Relaxed surfaces of BeCo2Al (Fm-3m)

Miller indices refer to the conventional cell with roughly a = 5.4 Å. A slab's termination, or an adsorbate's site, needn't be the most stable one. Unless it was free, the lattice is the bulk crystal's, which may come from another functional.

A (110) slab (4 Al, 4 Be and 8 Co atoms), relaxed in r2SCAN:
16
Lattice="3.8383 0 0 0 5.4282 0 0 0 19.7775" pbc="T T F"
Al 0 2.714 6.885
Co 1.919 1.291 7.047
Co 1.919 4.137 7.047
Be 0 0 7.151
Co 0 1.376 8.914
Be 1.919 2.714 8.913
Co 0 4.052 8.914
Al 1.919 0 8.966
Al 0 2.714 10.812
Be 0 0 10.864
Co 1.919 1.338 10.863
Co 1.919 4.09 10.863
Be 1.919 2.714 12.627
Co 0 1.423 12.731
Co 0 4.005 12.731
Al 1.919 0 12.892

A (110) slab with CO2H added as an adsorbate (8 Al, 8 Be, 1 C, 16 Co, 1 H and 2 O atoms), relaxed in r2SCAN with the first 16 atoms held:
36
Lattice="3.8383 5.4282 0 -3.8383 5.4282 0 0 0 19.7775" pbc="T T F"
Al 0 2.714 5.635
Al 0 8.142 5.635
Co -1.919 4.137 5.797
Co 1.919 4.137 5.797
Co -1.919 6.719 5.797
Co 1.919 6.719 5.797
Be 0 0 5.901
Be 0 5.428 5.901
Co 0 1.376 7.664
Be -1.919 2.714 7.663
Be 1.919 2.714 7.663
Co 0 4.052 7.664
Al -1.919 5.428 7.716
Al 1.919 5.428 7.716
Co 0 6.804 7.664
Co 0 9.48 7.664
Al 0 8.136 9.541
Be 0 0.005 9.611
Al 0 2.713 9.615
Co -1.918 4.089 9.604
Co 1.918 4.09 9.605
Be 0 5.433 9.591
Co -1.933 6.765 9.615
Co 1.933 6.765 9.615
Be -1.921 2.733 11.353
Be 1.921 2.733 11.353
Co 0 9.424 11.444
Co 0 6.862 11.45
Co 0 1.406 11.616
Co 0 4.004 11.601
Al -1.907 5.415 11.636
Al 1.908 5.415 11.638
C 0 3.259 13.301
O 0 2.004 13.449
H -0.001 4.875 14.23
O 0 3.934 14.454

A (110) slab with CO2H added as an adsorbate (8 Al, 8 Be, 1 C, 16 Co, 1 H and 2 O atoms), relaxed in r2SCAN with the first 16 atoms held:
36
Lattice="3.8383 5.4282 0 -3.8383 5.4282 0 0 0 19.7775" pbc="T T F"
Al 0 2.714 5.635
Al 0 8.142 5.635
Co -1.919 4.137 5.797
Co 1.919 4.137 5.797
Co -1.919 6.719 5.797
Co 1.919 6.719 5.797
Be 0 0 5.901
Be 0 5.428 5.901
Co 0 1.376 7.664
Be -1.919 2.714 7.663
Be 1.919 2.714 7.663
Co 0 4.052 7.664
Al -1.919 5.428 7.716
Al 1.919 5.428 7.716
Co 0 6.804 7.664
Co 0 9.48 7.664
Al -0.012 8.149 9.549
Al 0.001 2.708 9.586
Co -1.918 4.069 9.627
Co 1.896 4.1 9.62
Be 0.001 5.418 9.611
Co -1.923 6.771 9.576
Co 1.916 6.786 9.645
Be 0.001 10.843 9.554
Co -0.01 6.853 11.448
Be -1.897 8.126 11.359
Co -0.037 9.466 11.432
Co 0.099 1.352 11.532
Be -1.951 2.76 11.549
Co 0.07 3.976 11.546
Al -1.877 5.426 11.569
Al 1.926 5.469 11.668
O -1.194 3.209 12.984
C -0.258 2.274 13.054
H 0.927 1.502 14.262
O 0.252 2.193 14.282

A (110) slab with CO2H added as an adsorbate (8 Al, 8 Be, 1 C, 16 Co, 1 H and 2 O atoms), relaxed in r2SCAN with the first 16 atoms held:
36
Lattice="3.8383 5.4282 0 -3.8383 5.4282 0 0 0 19.7775" pbc="T T F"
Al 0 2.714 5.635
Al 0 8.142 5.635
Co -1.919 4.137 5.797
Co 1.919 4.137 5.797
Co -1.919 6.719 5.797
Co 1.919 6.719 5.797
Be 0 0 5.901
Be 0 5.428 5.901
Co 0 1.376 7.664
Be -1.919 2.714 7.663
Be 1.919 2.714 7.663
Co 0 4.052 7.664
Al -1.919 5.428 7.716
Al 1.919 5.428 7.716
Co 0 6.804 7.664
Co 0 9.48 7.664
Al 0 8.142 9.537
Be 0 0.011 9.619
Al 0 2.714 9.635
Co -1.908 4.086 9.602
Co 1.908 4.086 9.602
Be 0 5.417 9.619
Co -1.93 6.771 9.602
Co 1.93 6.771 9.602
Be -1.917 8.142 11.34
Be 1.917 8.142 11.34
Co 0 6.868 11.44
Co 0 9.417 11.44
Co 0 1.402 11.627
Co 0 4.026 11.627
Al -1.919 5.428 11.591
Al 1.919 5.428 11.591
O -0.002 1.589 13.552
O -0.002 3.839 13.552
C -0.003 2.714 14.113
H -0.005 2.714 15.211

A (110) slab with CO2H added as an adsorbate (8 Al, 8 Be, 1 C, 16 Co, 1 H and 2 O atoms), relaxed in r2SCAN with the first 16 atoms held:
36
Lattice="3.8383 5.4282 0 -3.8383 5.4282 0 0 0 19.7775" pbc="T T F"
Al 0 2.714 5.635
Al 0 8.142 5.635
Co -1.919 4.137 5.797
Co 1.919 4.137 5.797
Co -1.919 6.719 5.797
Co 1.919 6.719 5.797
Be 0 0 5.901
Be 0 5.428 5.901
Co 0 1.376 7.664
Be -1.919 2.714 7.663
Be 1.919 2.714 7.663
Co 0 4.052 7.664
Al -1.919 5.428 7.716
Al 1.919 5.428 7.716
Co 0 6.804 7.664
Co 0 9.48 7.664
Al -0.005 8.142 9.534
Al -0.001 2.732 9.573
Co 1.908 4.088 9.603
Be 0.008 5.408 9.63
Be 3.827 5.43 9.594
Co 1.919 6.771 9.592
Co -1.92 4.111 9.655
Co -1.922 6.74 9.652
Be -1.904 8.125 11.348
Be 1.921 8.131 11.334
Co -0.002 1.396 11.44
Co 0.034 6.873 11.44
Co -0.02 9.422 11.432
Co 0.068 3.972 11.602
Al 1.926 5.436 11.61
Al -1.904 5.419 11.789
O -0.187 3.751 13.516
O -1.859 5.232 13.666
C -1.036 4.401 14.163
H -1.077 4.245 15.247

A (110) slab with CO2H added as an adsorbate (8 Al, 8 Be, 1 C, 16 Co, 1 H and 2 O atoms), relaxed in r2SCAN with the first 16 atoms held:
36
Lattice="3.8383 5.4282 0 -3.8383 5.4282 0 0 0 19.7775" pbc="T T F"
Al 0 2.714 5.635
Al 0 8.142 5.635
Co -1.919 4.137 5.797
Co 1.919 4.137 5.797
Co -1.919 6.719 5.797
Co 1.919 6.719 5.797
Be 0 0 5.901
Be 0 5.428 5.901
Co 0 1.376 7.664
Be -1.919 2.714 7.663
Be 1.919 2.714 7.663
Co 0 4.052 7.664
Al -1.919 5.428 7.716
Al 1.919 5.428 7.716
Co 0 6.804 7.664
Co 0 9.48 7.664
Al -0.003 2.727 9.6
Co -1.923 4.071 9.602
Co 1.91 4.081 9.606
Be 0.001 5.419 9.646
Be 3.831 5.421 9.614
Co -1.916 6.788 9.565
Co 1.916 6.777 9.62
Al -0.003 8.146 9.567
Be 1.898 2.7 11.347
Be 1.918 8.125 11.366
Co 0.036 1.358 11.466
Al -1.904 5.449 11.501
Co -0.061 6.847 11.487
Co -0.034 9.424 11.516
Co 0.02 3.972 11.64
Al 1.911 5.405 11.579
O 1.212 8.294 12.88
O -0.641 3.691 13.479
C -1.773 3.275 13.773
H -2.095 3.24 14.815

A (110) slab (8 Al, 8 Be and 16 Co atoms), relaxed in HSE06+D4 with the first 16 atoms held:
32
Lattice="3.8383 5.4282 0 -3.8383 5.4282 0 0 0 19.7775" pbc="T T F"
Al 0 2.714 5.635
Al 0 8.142 5.635
Co -1.919 4.137 5.797
Co 1.919 4.137 5.797
Co -1.919 6.719 5.797
Co 1.919 6.719 5.797
Be 0 0 5.901
Be 0 5.428 5.901
Co 0 1.376 7.664
Be -1.919 2.714 7.663
Be 1.919 2.714 7.663
Co 0 4.052 7.664
Al -1.919 5.428 7.716
Al 1.919 5.428 7.716
Co 0 6.804 7.664
Co 0 9.48 7.664
Al 0 2.714 9.545
Al 0 8.142 9.545
Be 0 0 9.601
Co -1.919 4.074 9.563
Co 1.919 4.074 9.563
Be 0 5.428 9.601
Co -1.919 6.782 9.563
Co 1.919 6.782 9.563
Be -1.919 2.714 11.285
Be 1.919 2.714 11.285
Co 0 1.409 11.428
Co 0 4.019 11.428
Co 0 6.838 11.428
Co 0 9.447 11.428
Al -1.919 5.428 11.518
Al 1.919 5.428 11.518

A (110) slab with CO2H added as an adsorbate (8 Al, 8 Be, 1 C, 16 Co, 1 H and 2 O atoms), relaxed in HSE06+D4 with the first 16 atoms held:
36
Lattice="3.8383 5.4282 0 -3.8383 5.4282 0 0 0 19.7775" pbc="T T F"
Al 0 2.714 5.635
Al 0 8.142 5.635
Co -1.919 4.137 5.797
Co 1.919 4.137 5.797
Co -1.919 6.719 5.797
Co 1.919 6.719 5.797
Be 0 0 5.901
Be 0 5.428 5.901
Co 0 1.376 7.664
Be -1.919 2.714 7.663
Be 1.919 2.714 7.663
Co 0 4.052 7.664
Al -1.919 5.428 7.716
Al 1.919 5.428 7.716
Co 0 6.804 7.664
Co 0 9.48 7.664
Co -1.923 6.774 9.527
Al 0.007 2.7 9.554
Co -1.915 4.05 9.574
Co 1.892 4.085 9.564
Be 0.008 5.416 9.596
Co 1.908 6.805 9.596
Al -0.016 8.146 9.551
Be 0.003 10.841 9.559
Be -1.917 8.134 11.282
Co -0.096 6.813 11.433
Be 1.849 8.193 11.385
Co -0.107 9.475 11.415
Co 0.127 1.372 11.477
Co 0.076 3.985 11.478
Al -1.923 5.378 11.462
Al 1.911 5.501 11.529
O -1.305 3.197 12.844
C -0.397 2.25 12.968
H 0.74 1.495 14.214
O 0.065 2.183 14.204

A (110) slab with CO2H added as an adsorbate (8 Al, 8 Be, 1 C, 16 Co, 1 H and 2 O atoms), relaxed in HSE06+D4 with the first 16 atoms held:
36
Lattice="3.8383 5.4282 0 -3.8383 5.4282 0 0 0 19.7775" pbc="T T F"
Al 0 2.714 5.635
Al 0 8.142 5.635
Co -1.919 4.137 5.797
Co 1.919 4.137 5.797
Co -1.919 6.719 5.797
Co 1.919 6.719 5.797
Be 0 0 5.901
Be 0 5.428 5.901
Co 0 1.376 7.664
Be -1.919 2.714 7.663
Be 1.919 2.714 7.663
Co 0 4.052 7.664
Al -1.919 5.428 7.716
Al 1.919 5.428 7.716
Co 0 6.804 7.664
Co 0 9.48 7.664
Co -1.91 6.792 9.526
Al -0.008 8.147 9.538
Al 0.006 2.72 9.579
Co -1.922 4.054 9.566
Co 1.912 4.076 9.558
Be 0.015 5.415 9.609
Be 3.821 5.422 9.592
Co 1.915 6.801 9.583
Be -1.905 2.696 11.295
Be 1.895 2.704 11.288
Co 0.087 1.356 11.439
Al -1.908 5.419 11.417
Co -0.102 6.833 11.421
Al 1.935 5.435 11.477
Co -0.061 9.409 11.466
Co 0.072 4.001 11.569
O 1.233 8.35 12.788
O -0.646 3.77 13.381
C -1.767 3.356 13.672
H -2.093 3.337 14.714
